Trigonal Cd4AlGa3Bi4Te4 from first principles

This crystal was built from CdGaSbTe (R3m; itself a constructed crystal) by replacing Sb by Bi, then replacing 25% of the Ga by Al in an ordered pattern.

Structure relaxed by r2SCAN in the program VASP. Relaxed separately: PBEsol (GPAW) and the machine-learned potential SevenNet-0.

Computing times, on virtual CPUs of a shared Intel Xeon server
Method | k-points | One run
r2SCAN (VASP) | 5×5×5 | not given
PBEsol (GPAW) | 5×5×5 | 3.7 min on 6 CPUs
HSE06 (VASP) | 3×3×3 | not given
SevenNet-0 | n/a | under 1 s on 1 CPU
One run is the wall time to compute the 16-atom cell from scratch, at fixed geometry with those k-points, plus any analysis of its bands, orbitals and charges, which differs between methods.

The crystal is trigonal (R3m). Its primitive cell in POSCAR format:
Cd4AlGa3Bi4Te4
1.0
-4.5401 7.8636 0
-4.5401 -7.8636 0
4.5401 -2.6212 7.5235
Al Ga Cd Bi Te
1 3 4 4 4
Direct
0.9999 0 0.4999
0.0082 0.5041 0.511
0.5069 0.0028 0.511
0.5069 0.5041 0.511
0.007 0.0035 0.0058
0.0043 0.5022 0.0065
0.5023 0.0035 0.0058
0.5023 0.4988 0.0058
0.2482 0.3727 0.6237
0.2482 0.8755 0.6237
0.7497 0.3748 0.6245
0.751 0.8755 0.6237
0.2688 0.3848 0.1536
0.2688 0.884 0.1536
0.7697 0.3848 0.1536
0.7649 0.8825 0.1474

At 0 K, SevenNet-0 finds no imaginary vibration at the zone centre.

Property | Method and value
Formation energy (eV/atom) | r2SCAN gives −0.270, PBEsol gives −0.154, SevenNet-0 gives −0.223
Volume per atom (Å³) | r2SCAN gives 33.57, PBEsol gives 32.73, SevenNet-0 gives 35.30
Bulk modulus (GPa) | SevenNet-0 gives 33

It has no band gap in r2SCAN.